Relaxed crystal structures

NdGeH (Cmcm), relaxed in r2SCAN:
{"group": "Cmcm", "cell": {"a": 4.21, "b": 12.21, "c": 4.039}, "sites": [["Nd", "4c", 0, 0.1468, 0.25], ["Ge", "4c", 0, 0.4387, 0.25], ["H", "4c", 0, 0.7447, 0.25]]}

NdGeF (Cmcm), relaxed in r2SCAN:
{"group": "Cmcm", "cell": {"a": 4.103, "b": 13.906, "c": 3.932}, "sites": [["Nd", "4c", 0, 0.1375, 0.25], ["Ge", "4c", 0, 0.4467, 0.25], ["F", "4c", 0, 0.7443, 0.25]]}
